Relaxed structures from a DFT study of a regular Al-O bond near the interface of Al2O3 on Ga-terminated GaAs(001)

They can include metastable forms and reference structures, such as a clean host or a free molecule. Learned potentials proposed many of the starting structures, and made any amorphous part.

A reaction's end (Al56As48FGa56H3O95), relaxed in HSE06:
259
Lattice="11.3358 0 0 0 11.3358 0 -0.0466 0.1965 31.2178" pbc="T T T"
O 1.74 4.088 0.238
Ga 8.671 8.697 0.156
Ga 2.571 8.823 0.227
Ga 8.164 2.747 0.256
Ga 5.803 5.501 0.318
Ga 0.135 11.256 0.314
Ga 5.264 0.473 0.486
Ga 2.864 2.906 0.975
As 9.816 4.293 1.383
As 1.258 7.152 1.469
As 7.069 7.266 1.482
As 4.102 10.054 1.703
As 9.898 10.056 1.739
As 1.339 1.336 1.917
As 6.964 1.463 1.873
As 4.374 4.445 1.952
Ga 8.463 5.742 2.915
Ga 11.222 2.969 2.99
Ga 2.695 5.846 3.031
Ga 5.613 8.605 2.999
Ga 11.299 8.533 3.051
Ga 8.451 0.044 3.192
Ga 5.704 2.969 3.332
Ga 2.789 11.348 3.298
As 1.333 4.351 4.446
As 9.853 7.125 4.444
As 9.85 1.563 4.503
As 4.167 7.227 4.458
As 7.002 9.957 4.527
As 4.208 1.509 4.612
As 7.141 4.436 4.568
As 1.325 9.922 4.583
Ga 11.263 0.101 5.91
Ga 2.741 2.95 5.936
Ga 5.595 5.805 5.892
Ga 11.276 5.752 5.902
Ga 8.449 8.536 5.908
Ga 5.631 0.077 5.982
Ga 8.48 2.951 5.974
Ga 2.791 8.577 5.976
As 1.344 1.503 7.35
As 4.196 4.369 7.32
As 9.855 9.999 7.315
As 7.047 1.523 7.364
As 9.891 4.352 7.374
As 1.356 7.157 7.355
As 7.013 7.172 7.358
As 4.197 10.006 7.38
Ga 2.771 0.09 8.778
Ga 8.466 0.083 8.754
Ga 5.6 2.942 8.757
Ga 11.277 2.918 8.783
Ga 8.435 5.744 8.769
Ga 2.794 5.767 8.766
Ga 5.62 8.6 8.791
Ga 11.282 8.606 8.761
As 4.199 1.509 10.174
As 9.86 1.492 10.198
As 1.378 4.339 10.154
As 7.02 4.335 10.205
As 4.191 7.194 10.203
As 9.847 7.184 10.162
As 1.365 10.008 10.214
As 7.054 10.022 10.177
Ga 11.3 5.774 11.539
Ga 5.64 0.098 11.586
Ga 11.292 0.107 11.634
Ga 2.765 2.919 11.572
Ga 8.409 2.872 11.624
Ga 5.622 5.793 11.615
Ga 8.441 8.589 11.602
Ga 2.787 8.599 11.664
As 9.894 4.329 12.919
As 1.382 1.54 13.045
As 4.168 4.347 12.954
As 1.34 7.137 13.03
As 4.26 10.044 13.033
As 9.884 9.978 13.015
As 6.993 1.47 13.098
As 6.997 7.242 13.055
Ga 8.508 5.766 14.28
Ga 2.893 0.175 14.429
Ga 5.513 2.969 14.425
Ga 11.268 2.988 14.425
Ga 2.789 5.713 14.425
Ga -0.007 8.62 14.461
Ga 8.421 11.287 14.458
Ga 5.556 8.619 14.585
As 7.021 4.44 15.641
As 9.867 1.455 15.744
As 9.888 7.107 15.792
As 1.59 9.983 15.776
As 1.383 4.307 15.939
As 4.001 7.205 15.881
As 4.122 1.649 15.99
As 7.097 9.94 16.07
Ga 8.197 2.775 16.891
Ga 0.218 0.203 16.967
Ga 5.615 5.854 17.058
Ga 5.792 0.354 17.216
Ga 0.234 6.005 17.27
Ga 8.229 7.991 17.367
Ga 2.384 2.719 17.599
Ga 2.648 8.595 17.671
O 6.943 1.724 17.912
O 6.598 7.262 17.934
O 0.914 7.696 17.918
H 5.005 4.785 18.054
F 8.693 5.747 18.147
O 1.281 1.252 18.183
O 11.165 10.44 18.436
O 8.858 3.292 18.497
H 9.578 5.592 18.476
O 4.268 8.386 18.673
O 4.781 11.191 18.692
Al 11.12 8.735 18.824
O 11.118 5.108 18.89
O 9.43 8.102 18.884
O 2.789 3.896 19.002
O 2.294 9.994 19.224
Al 7.564 2.358 19.541
Al 5.796 7.63 19.549
Al 1.109 11.309 19.552
Al 10.014 3.758 19.776
Al 3.981 9.745 19.808
O 6.408 3.771 20.042
Al 5.21 0.766 20.093
Al 4.379 4.05 20.065
Al 1.363 4.752 20.137
O 4.909 6.05 20.227
O 6.919 0.712 20.336
O 1.86 6.578 20.283
O 0.331 3.157 20.357
O 7.326 6.912 20.396
O 6.051 9.29 20.48
O 9.039 2.355 20.584
Al 8.862 7.697 20.579
O -0.006 8.609 20.599
O 4.357 2.224 20.665
O 9.04 4.924 20.845
Al 7.224 5.193 20.791
O 10.88 11.286 20.797
O 1.851 0.893 21
Al 3.45 6.682 21.041
O 8.726 9.357 21.143
O 3.805 8.434 21.18
Al 7.319 10.478 21.241
O 4.268 11.017 21.179
O 3.073 4.644 21.274
Al 9.729 1.095 21.446
Al 0.554 7.072 21.412
O 0.286 5.284 21.638
Al 10.398 9.79 21.602
Al 0.893 2.196 21.69
Al 3.393 1.185 21.809
O 9.892 7.138 22.037
O 8.559 0.191 22.276
Al 5.019 9.247 22.253
Al 9.975 5.269 22.391
O 6.753 5.19 22.512
O 10.789 1.822 22.675
O 2.16 2.741 22.822
O 3.539 6.536 22.914
O 6.455 10.307 22.871
Al 2.984 4.48 23.034
O 1.049 7.674 23.016
O 6.036 7.856 23.046
O 6.673 2.099 23.273
O 9.025 3.861 23.325
Al 5.39 6.17 23.325
O 10.748 9.68 23.336
O 3.984 0.852 23.451
Al 7.231 3.786 23.503
O 4.632 4.366 23.619
O 3.721 9.396 23.605
Al 7.651 0.341 23.788
Al 10.651 7.626 23.832
Al 2.646 7.912 23.788
Al 9.838 2.467 24.028
O 10.631 5.83 24.018
Al 7.126 8.861 24.1
O 1.494 0.681 24.283
Al 5.329 1.615 24.279
Al 0.38 10.664 24.48
Al 3.079 10.89 24.451
Al 1.535 2.569 24.616
O 2.027 4.437 24.557
O 8.228 10.187 24.605
O 8.778 7.811 24.684
O 8.757 1.396 24.854
O 11.16 3.093 24.973
O 1.762 9.686 25.012
O 5.3 6.274 25.078
O 6.414 0.501 25.223
O 6.817 4.204 25.152
Al 5.008 4.449 25.409
Al 10.873 4.814 25.395
O 4.67 2.644 25.516
O 2.323 7.181 25.465
Al 9.481 9.378 25.51
O 11.022 8.169 25.574
O 6.102 8.948 25.63
O 10.607 10.773 25.83
O 3.987 11.39 25.93
Al 2.245 5.459 26.012
Al 1.336 8.461 26.227
O 9.393 5.13 26.327
Al 5.85 7.324 26.34
Al 7.787 1.148 26.429
O 2.024 2.295 26.375
Al 5.645 10.52 26.375
Al 8.962 7.095 26.503
Al 3.698 1.72 26.6
O 3.753 4.866 26.64
Al 7.605 4.568 26.708
O 0.626 5.238 26.731
O 7.34 6.5 26.812
O 7.919 2.779 27.043
O 8.879 8.901 27.102
O 4.61 7.234 27.584
Al 10.534 11.081 27.559
O 6.68 11.487 27.616
O 2.085 9.015 27.748
O 9.072 0.681 27.803
Al 0.858 2.294 27.773
O 6.045 4.528 27.785
O 4.825 9.839 27.848
O 0.693 0.552 28.022
O 10.673 3.16 27.99
O 9.946 6.909 27.993
Al 10.402 5.17 28.09
O 4.347 1.673 28.213
Al 4.504 5.538 28.255
Al 9.012 2.655 28.427
Al 3.741 8.539 28.386
O 11.009 9.694 28.51
O 8.622 4.513 28.733
Al 9.662 8.54 28.763
Al 4.832 11.314 28.77
Al 1.423 10.35 28.914
O 1.86 2.832 29.115
O 3.03 5.374 29.105
Al 7.694 11.454 29.217
Al 6.946 4.857 29.275
O 3.022 11.29 29.282
Al 3.134 1.713 29.527
O 0.098 5.339 29.576
O 5.681 6.025 29.724
O 8.425 9.842 29.713
Al 1.713 4.572 29.783
O 8.292 1.848 29.876
O 3.505 8.48 30.06
O 6.009 11.452 30.082
H 10.774 0.967 30.4
O 9.786 7.722 30.464
O 1.178 10.148 30.698
O 6.912 4.229 30.911
O 3.934 1.966 31.05
Ga 10.861 6.255 31.131

A reaction's end (Al56As48FGa56H3O95), relaxed in HSE06:
259
Lattice="11.3358 0 0 0 11.3358 0 -0.0466 0.1965 31.2178" pbc="T T T"
O 1.763 4.097 0.229
Ga 8.687 8.692 0.154
Ga 2.6 8.82 0.219
Ga 8.177 2.748 0.265
Ga 5.81 5.515 0.324
Ga 0.157 11.251 0.304
Ga 5.281 0.474 0.477
Ga 2.884 2.909 0.961
As 9.831 4.298 1.381
As 1.278 7.159 1.466
As 7.085 7.274 1.485
As 4.119 10.061 1.698
As 9.914 10.06 1.729
As 1.356 1.341 1.903
As 6.975 1.463 1.874
As 4.384 4.449 1.949
Ga 8.48 5.749 2.91
Ga 11.24 2.976 2.977
Ga 2.709 5.85 3.025
Ga 11.316 8.541 3.042
Ga 5.63 8.616 2.992
Ga 8.469 0.047 3.183
Ga 2.804 0.022 3.287
Ga 5.719 2.977 3.324
As 1.346 4.358 4.438
As 9.868 7.135 4.435
As 4.182 7.236 4.445
As 9.867 1.57 4.487
As 7.018 9.967 4.521
As 4.22 1.521 4.602
As 7.156 4.445 4.56
As 1.34 9.934 4.571
Ga 11.278 0.114 5.894
Ga 2.756 2.962 5.924
Ga 5.611 5.819 5.878
Ga 11.29 5.762 5.89
Ga 8.465 8.547 5.897
Ga 5.647 0.092 5.967
Ga 8.501 2.959 5.957
Ga 2.807 8.587 5.957
As 1.356 1.516 7.336
As 7.065 1.538 7.348
As 4.209 4.385 7.304
As 1.372 7.171 7.337
As 7.027 7.187 7.346
As 9.872 10.014 7.3
As 9.908 4.359 7.359
As 4.21 10.021 7.358
Ga 8.483 0.099 8.736
Ga 5.621 2.964 8.734
Ga 2.805 5.782 8.748
Ga 8.449 5.751 8.745
Ga 11.302 8.623 8.739
Ga 2.783 0.1 8.755
Ga 11.298 2.933 8.772
Ga 5.631 8.623 8.769
As 4.215 1.526 10.135
As 1.399 4.356 10.146
As 9.873 7.186 10.125
As 9.874 1.509 10.182
As 7.029 4.362 10.191
As 4.196 7.223 10.177
As 1.379 10.024 10.201
As 7.068 10.04 10.158
Ga 2.803 2.932 11.547
Ga 11.316 5.792 11.526
Ga 8.459 8.58 11.549
Ga 5.652 0.135 11.551
Ga 11.306 0.125 11.616
Ga 8.428 2.9 11.6
Ga 5.625 5.834 11.588
Ga 2.793 8.611 11.653
As 4.192 4.38 12.932
As 9.897 4.365 12.906
As 1.399 1.576 13.011
As 1.353 7.145 13.036
As 7.023 7.259 13.03
As 9.893 9.956 12.958
As 4.28 10.071 12.995
As 6.993 1.518 13.064
Ga 8.498 5.774 14.291
Ga 8.398 11.267 14.343
Ga 2.921 0.213 14.375
Ga 11.298 3.037 14.394
Ga 5.575 3.071 14.424
Ga 2.763 5.667 14.426
Ga 11.299 8.606 14.454
Ga 5.62 8.687 14.533
As 9.875 1.408 15.558
As 1.593 10 15.689
As 7.097 4.472 15.763
As 4.154 7.133 15.762
As 9.814 7.126 15.823
As 4.127 1.749 15.89
As 1.304 4.384 15.996
As 7.109 10.037 16.051
Ga 0.175 0.177 16.863
Ga 8.389 2.768 16.894
Ga 5.827 0.532 17.132
Ga 5.722 5.958 17.2
Ga 2.686 8.39 17.262
Ga 0.083 6.101 17.388
Ga 8.288 8.192 17.412
Ga 2.372 2.715 17.54
H 10.65 2.685 17.785
O 0.935 7.761 17.85
O 7.105 1.842 17.938
O 9.911 3.284 17.935
O 1.163 1.308 18.105
O 6.668 7.412 18.057
H 5.027 4.994 18.208
O 10.931 10.575 18.33
O 4.663 0.117 18.436
O 3.819 8.602 18.643
O 9.54 8.187 18.821
Al 0.019 8.926 18.883
O 2.812 3.763 19.022
F 8.166 4.653 18.964
O 11.165 5.336 19.063
Al 0.791 0.169 19.552
Al 9.912 3.989 19.629
O 1.606 9.931 19.574
Al 7.183 2.2 19.687
Al 6.162 7.636 19.8
Al 4.973 0.453 20.043
Al 3.217 9.454 20.014
Al 4.295 3.672 20.143
Al 1.278 4.786 20.118
O 8.865 2.353 20.171
O 6.18 3.643 20.17
O 0.228 3.21 20.26
O 1.872 6.552 20.347
O 6.688 0.586 20.357
O 5.123 6.347 20.394
O 7.665 6.875 20.436
Al 9.178 7.753 20.576
O 6.068 9.239 20.598
O 4.248 1.97 20.704
Al 7.378 5.115 20.699
O 11.109 8.512 20.665
O 10.68 11.365 20.723
O 1.656 0.987 20.981
Al 3.511 6.571 21.039
O 9.151 4.752 21.077
O 3.928 10.81 21.08
O 3.248 4.63 21.241
O 8.716 9.342 21.245
Al 9.573 1.26 21.296
O 3.599 8.346 21.329
Al 7.294 10.439 21.298
Al 0.557 7.013 21.503
Al 10.353 9.895 21.648
Al 0.796 2.362 21.663
Al 3.198 1.081 21.828
O 0.434 5.184 21.795
O 9.996 7.029 22.147
O 8.473 0.301 22.202
Al 4.969 9.194 22.232
O 10.64 1.965 22.548
O 6.805 5.15 22.451
Al 10.063 5.186 22.525
O 2.138 2.759 22.783
O 3.529 6.426 22.936
O 6.39 10.315 22.89
Al 3.016 4.487 23.021
O 6.023 7.834 23.018
O 1.063 7.686 23.067
Al 5.441 6.114 23.245
O 6.682 2.087 23.275
O 10.796 9.793 23.33
O 3.976 0.765 23.397
Al 7.218 3.788 23.514
O 9.013 3.875 23.502
O 4.682 4.303 23.57
O 3.727 9.342 23.652
Al 7.646 0.348 23.783
Al 2.69 7.831 23.77
Al 10.681 7.549 23.892
Al 9.829 2.442 24.057
O 10.725 5.772 24.128
Al 7.101 8.857 24.059
O 1.505 0.704 24.244
Al 5.309 1.576 24.233
O 8.252 10.15 24.512
Al 0.398 10.695 24.519
Al 3.094 10.848 24.471
Al 1.576 2.566 24.617
O 2.105 4.392 24.579
O 8.828 7.776 24.696
O 8.766 1.35 24.871
O 11.189 3.033 24.977
O 5.303 6.249 25.014
O 1.772 9.75 25.1
O 6.421 0.487 25.218
O 6.788 4.172 25.17
Al 4.989 4.424 25.358
O 4.632 2.612 25.46
Al 10.874 4.731 25.481
O 2.339 7.165 25.474
Al 9.492 9.373 25.488
O 11.055 8.195 25.58
O 6.119 8.931 25.61
O 10.588 10.79 25.839
O 4.012 11.377 25.923
Al 2.268 5.437 26.027
Al 1.368 8.462 26.234
Al 5.844 7.293 26.29
Al 7.787 1.145 26.44
O 2.036 2.266 26.385
O 9.393 5.09 26.383
Al 5.66 10.5 26.367
Al 8.955 7.089 26.505
Al 3.711 1.702 26.593
O 3.795 4.851 26.639
Al 7.589 4.55 26.705
O 0.663 5.181 26.767
O 7.334 6.477 26.779
O 7.935 2.773 27.06
O 8.883 8.9 27.088
O 4.632 7.217 27.565
Al 10.536 11.074 27.569
O 6.688 11.474 27.612
O 9.073 0.672 27.826
Al 0.872 2.282 27.779
O 6.082 4.509 27.829
O 2.106 8.988 27.774
O 4.841 9.823 27.841
O 0.701 0.539 28.029
O 10.683 3.139 28.002
O 9.935 6.902 27.997
Al 10.382 5.158 28.134
O 4.372 1.664 28.201
Al 4.544 5.525 28.255
Al 9.024 2.643 28.449
Al 3.769 8.516 28.39
O 11.02 9.683 28.51
O 8.661 4.492 28.808
Al 9.666 8.538 28.758
Al 4.85 11.301 28.759
Al 1.439 10.34 28.908
O 1.88 2.828 29.114
O 3.063 5.369 29.099
Al 7.708 11.445 29.218
Al 6.978 4.855 29.309
O 3.041 11.285 29.273
Al 3.157 1.709 29.516
O 0.118 5.346 29.582
O 5.715 6.039 29.732
O 8.435 9.831 29.71
Al 1.736 4.574 29.771
O 8.299 1.837 29.895
O 3.556 8.468 30.071
O 6.023 11.442 30.077
H 10.793 0.959 30.391
O 9.802 7.718 30.465
O 1.201 10.141 30.693
O 6.914 4.229 30.942
O 3.954 1.967 31.04
Ga 10.882 6.259 31.137
